Relaxed surfaces of NF3 (P213)

Miller indices refer to the conventional cell with roughly a = 6.0 Å. A slab's termination, or an adsorbate's site, needn't be the most stable one. Unless it was free, the lattice is the bulk crystal's, which may come from another functional.

A (111) slab (36 F and 12 N atoms), relaxed in r2SCAN+rVV10 with the first 16 atoms held:
48
Lattice="8.5665 0 0 4.2833 7.4188 0 0 0 21.9307" pbc="T T F"
F 10.03 3.533 9.957
F 6.611 4.385 9.957
F 9.059 6.92 9.957
N 7.074 3.335 10.727
N 10.708 4.459 10.727
N 7.917 7.044 10.727
F 3.541 0.997 10.867
F 5.933 2.568 10.867
F 3.376 3.854 10.867
F 9.123 1.104 11.17
F 4.961 6.384 11.17
F 11.615 7.349 11.17
N 0 0 11.787
F 7.168 3.924 11.973
F 10.151 4.245 11.973
F 8.381 6.669 11.973
F 8.982 1.782 6.671
F 5.619 6.168 6.671
F 11.098 6.887 6.671
N 7.747 2.152 7.173
N 11.396 5.633 7.173
N 6.557 7.053 7.173
F 7.942 3.492 7.428
F 10.138 5.132 7.428
F 7.619 6.214 7.428
F 4.765 1.334 7.641
F 3.057 2.625 7.641
F 5.029 3.459 7.641
N 4.283 2.473 8.258
F 7.793 1.618 8.447
F 11.835 5.94 8.447
F 6.072 7.28 8.447
F 5.664 1.3 13.43
F 2.577 1.863 13.43
F 4.608 4.255 13.43
F 1.601 0.212 14.378
N 2.787 0.918 14.416
F 7.582 1.281 14.378
N 6.378 1.954 14.416
N 3.685 4.546 14.416
F 3.666 5.926 14.378
F 9.014 3.793 14.539
F 7.344 5.134 14.539
F 9.341 5.91 14.539
N 8.567 4.946 15.155
F 5.804 1.436 15.562
F 2.625 1.674 15.562
F 4.421 4.308 15.562

A (100) slab (24 F and 8 N atoms), relaxed in r2SCAN+rVV10 with the first 14 atoms held:
32
Lattice="6.0574 0 0 0 6.0574 0 0 0 24.0149" pbc="T T F"
F 0.046 1.004 9.751
N 3.488 2.57 10.034
F 4.033 3.77 10.447
F 1.004 5.316 10.539
N 0.459 0.459 10.952
F 3.075 2.024 11.235
F 5.316 0.046 11.497
F 0.742 3.075 12.517
F 2.983 5.053 12.78
N 5.598 3.488 13.063
F 5.053 2.287 13.476
F 2.024 0.742 13.568
N 2.57 5.598 13.981
F 6.012 4.033 14.264
F 0.957 3.128 6.664
N 5.682 3.379 6.927
F 3.276 5.059 6.874
F 5.212 2.115 7.232
F 1.958 0.636 7.301
N 2.468 5.551 7.884
F 5.751 3.957 8.179
F 3.405 0.021 8.752
F 2.287 2.981 9.487
F 3.771 6.01 14.528
F 2.652 3.05 15.263
F 0.306 0.928 15.836
N 3.589 2.522 16.131
F 4.099 3.665 16.714
F 0.845 5.144 16.783
N 0.376 0.35 17.088
F 2.782 2.031 17.141
F 5.1 0.099 17.351

A (201) slab (48 F and 16 N atoms), relaxed in r2SCAN+rVV10 with the first 26 atoms held:
64
Lattice="6.0574 0 0 0 13.5448 0 0 0 22.9827" pbc="T T F"
N 2.57 8.865 9.665
F 2.024 10.124 9.832
F 2.287 5.826 9.895
F 0.742 12.681 9.936
N 0.459 2.914 10.076
N 3.488 5.213 10.198
F 3.77 8.991 10.337
F 5.316 2.301 10.378
F 5.053 11.547 10.441
N 5.598 12.806 10.609
F 3.075 4.188 11.028
F 2.983 0.788 11.056
F 4.033 6.102 11.105
F 1.004 7.443 11.878
F 6.012 12.757 11.927
F 0.046 9.357 11.954
N 2.57 0.739 12.374
F 2.024 1.997 12.541
F 0.742 4.554 12.645
F 2.287 11.244 12.604
N 0.459 8.332 12.785
N 3.488 10.631 12.907
F 3.77 0.864 13.046
F 5.316 7.719 13.087
F 5.053 3.421 13.15
N 5.598 4.679 13.318
F 3.04 4.686 5.991
F 4.768 10.284 6.432
N 2.797 3.435 6.522
F 1.422 3.436 6.614
F 0.77 10.036 6.963
F 2.043 0.392 7.252
F 0.832 6.606 7.353
F 5.835 11.886 7.369
N 3.276 13.323 7.362
N 5.64 10.52 7.475
F 4.811 6.266 7.739
F 3.169 3.618 7.842
N 5.754 7.275 7.76
F 3.93 0.624 8.238
F 2.981 12.25 8.182
F 2.991 8.912 8.348
F 5.984 7.415 9.116
F 0.998 2.025 9.168
F 0.043 3.942 9.249
F 3.072 9.603 13.734
F 4.027 11.52 13.814
F 2.955 6.13 13.867
F 6.02 4.633 14.635
F 0.901 12.921 14.744
F 6.009 1.295 14.801
F 0.14 9.926 15.141
N 2.725 6.27 15.223
F 1.782 7.279 15.243
N 2.611 3.024 15.507
N 0.247 0.221 15.62
F 2.806 1.659 15.613
F 3.861 6.939 15.63
F 5.072 13.153 15.73
F 3.799 3.508 16.02
F 4.451 10.109 16.368
N 5.826 10.11 16.461
F 1.74 3.261 16.55
F 0.012 8.859 16.992

A (221) slab (72 F and 24 N atoms), relaxed in r2SCAN+rVV10 with the first 37 atoms held:
96
Lattice="8.5665 0 0 4.2833 12.8498 0 0 0 25.0406" pbc="T T F"
F 1.585 1.497 10.416
F 7.168 1.187 10.504
F 6.611 6.793 10.458
N 7.917 9.561 10.474
F 4.84 11.105 10.498
F 10.03 5.973 10.69
F 11.615 9.976 10.818
F 4.961 9.047 11.08
N 10.708 7.074 11.178
N 4.283 10.211 11.393
N 7.074 5.992 11.484
F 3.376 6.53 11.477
F 4.775 2.094 11.787
F 5.933 5.292 11.827
F 8.381 9.539 11.776
F 3.541 3.781 12.255
F 10.151 7.208 12.436
N 3.634 2.423 12.493
F 9.123 3.966 12.517
F 7.168 6.898 12.523
F 6.611 12.504 12.477
F 10.03 11.684 12.709
F 7.332 2.837 12.837
F 0.678 1.909 13.099
N 10.708 12.785 13.197
N 8.567 3.072 13.412
N 7.074 11.703 13.503
F 11.943 12.241 13.496
F 4.098 2.401 13.795
F 4.775 7.805 13.806
F 5.933 11.003 13.846
F 3.541 9.492 14.274
F 5.868 0.069 14.455
F 2.327 5.365 14.496
N 3.634 8.134 14.513
F 9.123 9.677 14.537
F 7.168 12.609 14.542
F 9.326 10.205 6.021
F 6.402 9.275 6.188
F 10.629 11.679 6.862
F 3.319 8.976 7.074
N 9.576 10.855 7.214
F 8.525 11.753 7.265
N 3.146 7.67 7.488
N 6.852 9.175 7.487
F 10.35 7.627 7.718
F 6.45 7.896 7.826
F 5.116 5.205 8.139
F 8.984 3.261 8.188
F 8.418 5.326 8.222
F 5.931 9.947 8.165
N 7.86 4.064 8.25
F 6.337 1.327 8.537
F 3.04 4.78 8.455
F 1.608 0.185 8.72
F 3.641 7.722 8.778
N 4.247 4.783 9.129
N 2.255 1.297 9.221
F 4.532 3.435 9.192
N 7.038 0.451 9.345
F 7.513 3.944 9.583
F 3.445 0.754 9.657
F 10.333 12.402 9.702
F 8.979 8.997 9.792
F 8.055 10.896 10.154
F 7.402 8.432 14.812
N 6.324 4.893 14.98
F 9.361 7.649 15.177
F 7.622 5.281 15.259
N 8.59 8.766 15.431
N 2.865 4.613 15.524
F 1.922 3.611 15.659
F 6.212 3.733 15.722
F 5.6 5.784 15.745
F 4.097 8.119 15.817
F 8.301 1.725 15.873
F 4.529 12.536 16.276
F 4.351 1.456 16.35
F 2.59 5.405 16.619
F 10.684 10.865 16.554
N 7.979 0.692 16.732
F 6.36 10.367 16.701
N 11.469 10.309 17.545
N 6.966 11.3 17.522
N 4.337 1.716 17.706
F 6.829 7.62 17.717
F 8.62 1.082 17.888
F 8.82 6.858 17.913
F 10.695 9.234 17.939
F 2.996 1.567 18.003
F 7.986 10.556 18.083
F 4.869 0.547 18.218
F 7.146 5.605 18.369
N 7.613 6.886 18.585
F 11.267 11.196 18.587
F 6.068 11.375 18.568

A (310) slab (72 F and 24 N atoms), relaxed in r2SCAN+rVV10 with the first 59 atoms held:
96
Lattice="6.0574 0 0 0 19.1553 0 0 0 28.6937" pbc="T T F"
F 2.983 7.09 10.751
F 3.075 15.261 11.22
N 5.598 0.581 11.271
F 5.316 8.639 11.341
N 3.488 16.572 11.357
N 2.57 6.124 11.648
N 0.459 9.287 11.561
F 2.287 17.22 11.577
F 0.046 10.599 11.698
F 1.004 3.553 12.207
F 3.77 5.737 12.212
F 5.053 13.218 12.178
F 6.012 18.769 12.168
F 0.742 14.376 12.622
F 4.033 16.56 12.627
F 2.983 1.344 12.666
F 2.024 6.895 12.656
F 3.075 9.514 13.135
N 5.598 13.989 13.186
F 5.316 2.893 13.257
N 3.488 10.826 13.273
N 0.459 3.541 13.476
F 2.287 11.474 13.492
N 2.57 0.377 13.563
F 0.046 4.852 13.614
F 5.053 7.471 14.093
F 6.012 13.023 14.083
F 1.004 16.962 14.122
F 3.77 19.146 14.128
F 0.742 8.629 14.537
F 4.033 10.813 14.543
F 2.024 1.149 14.572
F 2.983 14.752 14.582
F 3.075 3.768 15.051
N 5.598 8.243 15.102
N 3.488 5.079 15.188
F 5.316 16.301 15.172
F 2.287 5.727 15.408
N 0.459 16.949 15.392
N 2.57 13.786 15.479
F 0.046 18.261 15.53
F 5.053 1.725 16.009
F 6.012 7.276 15.999
F 1.004 11.215 16.038
F 3.77 13.399 16.043
F 0.742 2.883 16.453
F 4.033 5.067 16.458
F 2.983 9.006 16.497
F 2.024 14.558 16.487
N 5.598 2.496 17.017
F 3.075 17.176 16.966
F 5.316 10.555 17.088
N 3.488 18.488 17.104
N 0.459 11.203 17.308
F 2.287 19.136 17.323
N 2.57 8.039 17.394
F 0.046 12.514 17.445
F 6.012 1.53 17.914
F 3.77 7.653 17.959
F 5.873 1.092 6.263
N 0.072 0.963 7.612
F 1.347 1.49 7.705
F 0.322 18.766 7.721
F 4.919 15.252 8.866
F 0.548 16.458 9.396
F 0.647 14.329 9.599
N 5.864 15.389 9.862
F 1.005 9.301 10.293
F 4.827 18.996 10.397
F 0.693 0.776 10.531
F 4.867 15.094 17.963
F 2.027 8.814 18.399
F 0.53 16.294 18.391
F 4.033 18.473 18.374
F 3.154 11.707 18.505
N 2.933 3.268 18.61
F 1.968 4.259 18.667
N 5.473 15.756 19.012
F 2.399 13.598 19.156
F 3.975 3.863 19.294
N 3.402 12.694 19.441
F 2.463 2.369 19.544
F 6.023 14.71 19.719
F 5.739 8.662 19.822
F 5.591 10.779 20.113
N 4.84 9.618 20.246
N 2.415 6.714 20.569
F 2.925 12.105 20.596
N 2.873 16.491 20.559
F 3.78 6.563 20.731
F 3.623 17.521 21.087
F 1.658 16.683 21.187
F 2.174 7.854 21.308
F 3.374 15.402 21.252
F 1.925 5.731 21.401
F 4.858 9.435 21.61
